Crystal record: Tl2CdPbS4 (P4/nbm)

Tl2CdPbS4 was modelled from Tl2CdGeS4 (I-42m; itself a constructed crystal) by replacing Ge by Pb, then rearranging the Pb and Cd atoms into a pattern of space group P4/nbm.

How was it computed?
Structure relaxed by r2SCAN in the program VASP. Also run on that structure: the hybrid HSE06 (VASP). Relaxed separately: PBEsol (VASP).

Computing times, on virtual CPUs of a shared Intel Xeon server
Method | k-points | One run
r2SCAN (VASP) | 5×4×4 | not given
r2SCAN (GPAW) | 5×4×4 | 9.3 min on 8 CPUs
PBEsol (VASP) | 5×4×4 | not given
TASK (GPAW) | 5×4×4 | 5.5 min on 8 CPUs
revPBE0 (VASP) | 3×2×2 | not given
HSE06 (VASP) | 6×4×4 | not given
One run is the wall time to compute the 16-atom cell from scratch, at fixed geometry with those k-points, plus any analysis of its bands, orbitals and charges, which differs between methods. HSE06 (VASP) takes its exact exchange from every second k-point along each axis. Semilocal runs correct the energies, forces and stresses of revPBE0 (VASP) for a coarse k-mesh, and a single run's time leaves them out.

The HSE06 k-mesh misses a band edge, which was reached by a step of 0.08 eV along the r2SCAN bands. Spin-orbit coupling is left out of the properties listed below, though the crystal holds Pb and Tl. The formation energy's elemental references include the S8 molecule.

Where are the atoms?
The crystal is tetragonal (P4/nbm). Its primitive cell in extended XYZ format, in Å:
16
Lattice="0 0 -6.8463 0 7.8646 0 7.8646 0 0" pbc="T T T"
S 6.522 1.343 -5.057
S 2.59 5.275 -1.711
S 1.343 1.343 -1.711
S 5.275 5.275 -5.057
S 1.343 6.522 -5.057
S 5.275 2.59 -1.711
S 2.59 2.59 -5.057
S 6.522 6.522 -1.711
Pb 0 0 -3.384
Pb 3.932 3.932 -3.384
Cd 3.932 3.932 -6.807
Cd 0 0 -6.807
Tl 3.932 0 -6.807
Tl 0 3.932 -3.384
Tl 0 3.932 -6.807
Tl 3.932 0 -3.384

What is known of its stability?
At 0 K, the machine-learned potential SevenNet-0 finds a vibration that is very soft or unstable. In r2SCAN another ordering, of space group I-42m, lies 4 meV/atom lower.

What does the calculation predict?
Property | r2SCAN | HSE06 | PBEsol
Band gap (eV) | 0.25 | 0.72 | 0.00
Formation energy (eV/atom) | −0.428 | n/a | −0.288
Volume per atom (Å³) | 26.47 | n/a | 24.82

revPBE0 typically makes a semiconductor's gap 0.6 eV too wide. The hybrid revPBE0 in the program VASP disagrees on the band gap, giving 1.41 eV.